Relaxed crystal structures

Sr5Nb4O15 (P-3m1), relaxed in r2SCAN:
{"group": "P-3m1", "cell": {"a": 5.666, "c": 11.503}, "sites": [["Sr", "1a", 0, 0, 0], ["Sr", "2d", "1/3", "2/3", 0.2183], ["Sr", "2d", "1/3", "2/3", 0.5629], ["Nb", "2c", 0, 0, 0.321], ["Nb", "2d", "1/3", "2/3", 0.894], ["O", "3e", 0.5, 0, 0], ["O", "6i", 0.169, 0.831, 0.3917], ["O", "6i", 0.1656, 0.8344, 0.8063]]}
